Relaxed point defects in CaRu2Ge2 (P4/nmm)

Each is one defect in a periodic cell, named by the atoms that it adds and removes. Nearby atoms may have rearranged, and its site needn't be the most stable one. Unless it was free, the lattice is the bulk crystal's, which may come from another functional.

One Ca vacancy (Ca9Ge20Ru20), relaxed in r2SCAN:
49
Lattice="-4.3091 -8.6183 0 -8.6183 4.3091 0 8.6183 4.3091 -9.6584" pbc="T T T"
Ru 3.242 1.078 -9.655
Ru 3.253 -3.229 -9.616
Ru 1.111 -1.095 -9.597
Ru 5.375 -1.076 -9.63
Ru -1.094 1.071 -9.624
Ru 5.406 3.217 -9.622
Ru 1.08 7.556 -9.61
Ge -1.071 -1.09 -8.454
Ge -1.062 3.267 -8.548
Ge 3.265 -1.081 -8.378
Ge 3.236 3.24 -8.421
Ge -1.062 7.556 -8.39
Ca 1.05 1.055 -7.377
Ca 5.332 1.091 -7.362
Ca 0.991 5.372 -7.382
Ca 1.024 -3.233 -7.337
Ru -1.429 2.962 -6.101
Ru -1.343 -1.072 -5.953
Ru -5.622 -1.184 -5.888
Ru 3.029 -0.996 -5.865
Ru 2.943 3.319 -5.884
Ge -5.051 1.074 -5.199
Ge -5.331 -3.47 -4.974
Ge 0.724 3.157 -4.945
Ge 0.863 -1.066 -4.823
Ge -7.76 -0.989 -4.848
Ge 3.463 1.177 -4.815
Ge -0.86 -3.167 -4.736
Ge -3.447 -1.148 -4.737
Ge -0.931 0.995 -4.746
Ge -3.376 3.351 -4.7
Ru -3.086 -3.35 -3.794
Ru -7.135 1.107 -3.823
Ru -3.087 1.099 -3.746
Ru 1.305 1.091 -3.735
Ru -7.316 -3.07 -3.645
Ca -5.343 -5.416 -2.285
Ca -5.281 -1.076 -2.265
Ca -1.04 -1.06 -2.281
Ca -9.653 -1.018 -2.27
Ca -5.313 3.269 -2.258
Ge -7.509 1.137 -1.253
Ge -3.233 -7.541 -1.195
Ge -3.23 -3.249 -1.235
Ge -3.183 1.07 -1.195
Ge -7.553 -3.248 -1.138
Ru -7.503 -1.039 -0.028
Ru -9.685 1.122 -0.041
Ru -5.364 1.07 -0.017

One Ru vacancy (Ca10Ge20Ru19), relaxed in r2SCAN:
49
Lattice="-4.3091 -8.6183 0 -8.6183 4.3091 0 8.6183 4.3091 -9.6584" pbc="T T T"
Ru 3.237 1.105 -9.654
Ru 3.294 -3.22 -9.61
Ru 1.105 -1.019 -9.602
Ru 5.417 -1.05 -9.65
Ru -1.027 1.084 -9.633
Ru 5.395 3.219 -9.63
Ru 3.209 5.376 -9.622
Ge -1.08 -1.073 -8.452
Ge -1.041 3.258 -8.462
Ge -1.038 7.514 -8.456
Ge 3.282 -1.029 -8.405
Ge 3.216 3.237 -8.394
Ca -3.223 1.048 -7.367
Ca 5.394 1.17 -7.356
Ca 1.017 5.378 -7.363
Ca 1.132 -3.184 -7.338
Ca 1.163 1.14 -7.315
Ru -0.939 -0.786 -5.966
Ru -1.44 3.322 -5.952
Ru -5.398 -0.949 -5.905
Ru -4.998 3.354 -5.889
Ru 3.169 3.515 -5.845
Ge -3.172 -1.23 -4.99
Ge 0.873 3.175 -4.982
Ge -0.931 -2.918 -4.876
Ge 1.326 -1.143 -4.898
Ge -5.316 -3.199 -4.812
Ge -7.569 -1.394 -4.787
Ge -5.309 1.177 -4.837
Ge 3.21 1.203 -4.848
Ge -1.177 1.226 -4.727
Ge -3.229 2.597 -4.291
Ru -3.05 -3.348 -3.759
Ru -7.453 0.818 -3.806
Ru -3.224 4.959 -3.826
Ru 0.998 0.98 -3.732
Ca -9.679 -1.187 -2.343
Ca -5.337 -1.163 -2.346
Ca -1.02 -1.066 -2.308
Ca -5.429 3.231 -2.259
Ca -5.31 -5.369 -2.249
Ge -7.516 -3.253 -1.285
Ge -7.505 1.056 -1.28
Ge -3.184 -7.523 -1.192
Ge -3.223 -3.211 -1.218
Ge -3.212 1.103 -0.925
Ru -9.662 1.079 -0.059
Ru -7.517 -1.085 -0.049
Ru -7.519 3.218 -0.042

One Ge vacancy (Ca10Ge19Ru20), relaxed in r2SCAN:
49
Lattice="-4.3091 -8.6183 0 -8.6183 4.3091 0 8.6183 4.3091 -9.6584" pbc="T T T"
Ru 1.047 7.549 -9.656
Ru 3.26 -3.266 -9.639
Ru 1.066 -1.096 -9.63
Ru -1.051 5.383 -9.602
Ge 3.255 -1.092 -8.459
Ge 3.237 3.28 -8.531
Ge -1.112 -1.047 -8.39
Ge -1.076 3.201 -8.357
Ge -1.091 7.527 -8.302
Ca 1.097 1.026 -7.392
Ca 0.997 -3.244 -7.302
Ca 5.313 1.026 -7.347
Ca -3.291 1.098 -7.329
Ca 1.083 5.448 -7.327
Ru 2.89 3.13 -6.031
Ru 3.117 -1.237 -5.881
Ru -0.961 -0.592 -5.833
Ru -1.036 2.676 -5.78
Ru -5.548 -1.226 -5.632
Ge -1.121 5.042 -5.105
Ge -7.9 -1.045 -5.026
Ge -3.155 -0.953 -5.012
Ge -1.146 -3.088 -4.854
Ge -3.232 3.25 -4.829
Ge 3.187 0.971 -4.722
Ge 1.014 -1.18 -4.641
Ge -4.912 1.027 -4.599
Ge 0.947 3.462 -4.639
Ru 0.804 1.143 -4.013
Ru -2.549 1.09 -3.892
Ru -7.427 -3.08 -3.767
Ru -7.222 0.927 -3.824
Ru -3.429 -2.955 -3.688
Ca -1.129 -5.331 -2.373
Ca -5.389 -5.352 -2.287
Ca -1.017 -1.123 -2.336
Ca -5.346 -1.025 -2.252
Ca -5.333 3.275 -2.326
Ge -3.252 -7.549 -1.338
Ge -7.546 1.09 -1.257
Ge -3.155 1.102 -1.287
Ge -7.589 -3.245 -1.209
Ge -3.186 -3.23 -1.172
Ru -3.199 -5.414 -0.007
Ru -9.752 -3.23 -0.001
Ru -5.385 -3.231 -0.027
Ru -7.576 -1.064 -0.009
Ru -3.18 -1.045 -0.011
Ru -5.365 1.139 -0.049
